Relaxed point defects in NbS2Br2 (C2/m)

Each is one defect in a periodic cell, named by the atoms that it adds and removes. Nearby atoms may have rearranged, and its site needn't be the most stable one. Unless it was free, the lattice is the bulk crystal's, which may come from another functional.

One interstitial H atom (Br20HNb10S20, charge +1), loosely relaxed in HSE06:
51
Lattice="-9.0381 0 6.4108 0 11.3572 0 -7.4444 5.6786 -6.5642" pbc="T T T"
Nb -7.45 15.556 -6.555
Nb -7.492 7.031 -6.52
Br -9.552 7.963 -5.062
Br -6.225 13.648 -5.013
Br -6.202 9.098 -4.82
S -7.347 5.591 -4.512
H -5.433 8.816 -3.402
S -3.421 5.596 -2.114
S -10.094 5.672 -2.121
S -13.389 11.326 -2.111
S -6.868 11.398 -2.127
Br -4.581 9.032 -1.786
Br -11.119 13.684 -1.66
Br -7.844 8 -1.639
Br -11.124 9.03 -1.632
Br -4.52 13.643 -1.607
Br -7.821 14.72 -1.614
Br -14.416 7.987 -1.51
S -5.086 5.633 -1.013
S -11.717 5.671 -0.964
S -14.984 11.344 -0.916
S -1.812 11.294 -0.902
S -8.472 11.382 -0.948
Nb -9.895 4.247 -0.104
Nb -3.307 4.205 -0.07
Nb -3.275 7.043 -0.11
Nb -9.896 7.096 -0.105
Nb -13.116 9.948 -0.08
Nb -6.657 9.937 -0.131
Nb -13.157 12.793 -0.117
Nb -6.625 12.787 -0.095
S -4.799 11.34 0.707
S -11.304 11.396 0.73
S -14.714 5.639 0.805
S -1.5 5.633 0.831
S -8.078 5.675 0.761
Br -5.379 7.986 1.322
Br -8.665 2.329 1.447
Br -5.394 3.348 1.427
Br -11.949 8.018 1.434
Br -8.672 9.035 1.418
Br -11.973 14.727 1.405
Br -2.12 8.978 1.451
S -9.703 5.674 1.913
S -3.161 5.655 1.934
S -6.396 11.324 1.9
S -12.901 11.406 1.918
S -9.184 11.325 4.413
Br -10.236 7.958 4.849
Br -10.234 3.292 4.897
Br -6.953 9.022 4.926

One interstitial H atom (Br20HNb10S20, atomic moments summing to 0.8 μB), loosely relaxed in HSE06:
51
Lattice="-9.0381 0 6.4108 0 11.3572 0 -7.4444 5.6786 -6.5642" pbc="T T T"
Nb -7.456 7.073 -6.555
Nb -7.456 15.591 -6.553
Br -6.273 8.932 -4.982
Br -6.269 13.737 -4.98
S -7.306 5.655 -4.537
S -10.074 5.651 -2.085
S -6.65 11.33 -2.149
S -3.438 5.651 -2.043
S -13.264 11.328 -1.987
Br -4.464 2.318 -1.583
Br -14.37 7.985 -1.582
Br -7.789 7.954 -1.613
Br -11.126 8.932 -1.602
Br -4.469 8.981 -1.585
Br -11.124 13.725 -1.6
Br -14.372 14.674 -1.583
Br -7.793 14.701 -1.615
S -8.321 11.329 -1.059
S -11.681 5.651 -0.909
S -5.085 5.651 -0.923
S -14.959 11.332 -0.934
S -1.803 11.331 -0.934
H -10.515 11.333 -0.561
Nb -9.854 4.228 -0.071
Nb -9.853 7.075 -0.072
Nb -6.552 9.905 -0.112
Nb -6.552 12.757 -0.114
Nb -3.282 4.228 -0.024
Nb -3.281 7.077 -0.026
Nb -13.167 9.862 0.014
Nb -13.166 12.798 0.014
S -11.221 11.329 0.602
S -14.692 5.655 0.762
S -8.027 5.652 0.784
S -4.744 11.333 0.77
S -1.481 5.655 0.89
Br -8.654 9.047 1.405
Br -8.652 13.618 1.403
Br -2.108 2.279 1.495
Br -5.383 3.334 1.454
Br -11.942 3.356 1.477
Br -11.937 7.954 1.477
Br -5.378 7.976 1.453
Br -2.111 9.033 1.494
S -13.445 11.333 1.919
S -6.381 11.333 1.905
S -9.642 5.652 1.95
S -3.136 5.654 1.999
S -9.17 11.331 4.389
Br -10.215 3.354 4.896
Br -10.212 7.948 4.896

One interstitial H atom (Br20HNb10S20, charge -1), relaxed in HSE06:
51
Lattice="-9.0381 0 6.4108 0 11.3572 0 -7.4444 5.6786 -6.5642" pbc="T T T"
Nb -7.446 7.071 -6.558
Nb -7.447 15.591 -6.556
Br -6.298 8.914 -4.982
Br -6.289 13.755 -4.98
S -7.31 5.654 -4.539
S -6.635 11.33 -2.186
S -10.101 5.652 -2.079
S -3.441 5.651 -2.043
S -13.284 11.33 -2.018
Br -4.465 2.331 -1.598
Br -14.385 7.981 -1.586
Br -7.792 7.95 -1.63
Br -11.121 8.928 -1.591
Br -4.471 8.967 -1.6
Br -11.117 13.731 -1.591
Br -14.387 14.676 -1.586
Br -7.795 14.707 -1.631
S -8.322 11.33 -1.103
S -11.7 5.652 -0.892
S -5.09 5.65 -0.925
S -14.968 11.33 -0.937
S -1.802 11.329 -0.934
H -10.413 11.332 -0.447
Nb -9.871 4.226 -0.068
Nb -9.87 7.079 -0.069
Nb -6.557 9.906 -0.143
Nb -6.557 12.757 -0.145
Nb -3.287 4.228 -0.026
Nb -3.287 7.076 -0.027
Nb -13.175 9.947 0.034
Nb -13.173 12.714 0.033
S -11.188 11.331 0.665
S -4.745 11.333 0.733
S -14.691 5.655 0.768
S -8.029 5.654 0.756
S -1.491 5.654 0.902
Br -5.389 3.326 1.44
Br -5.385 7.984 1.44
Br -8.637 9.052 1.386
Br -8.635 13.614 1.385
Br -2.126 2.273 1.489
Br -11.907 3.349 1.503
Br -11.903 7.963 1.505
Br -2.128 9.037 1.489
S -9.624 5.654 1.949
S -6.379 11.333 1.873
S -3.155 5.653 2
S -13.407 11.333 1.999
S -9.175 11.329 4.384
Br -10.223 3.358 4.902
Br -10.219 7.941 4.904
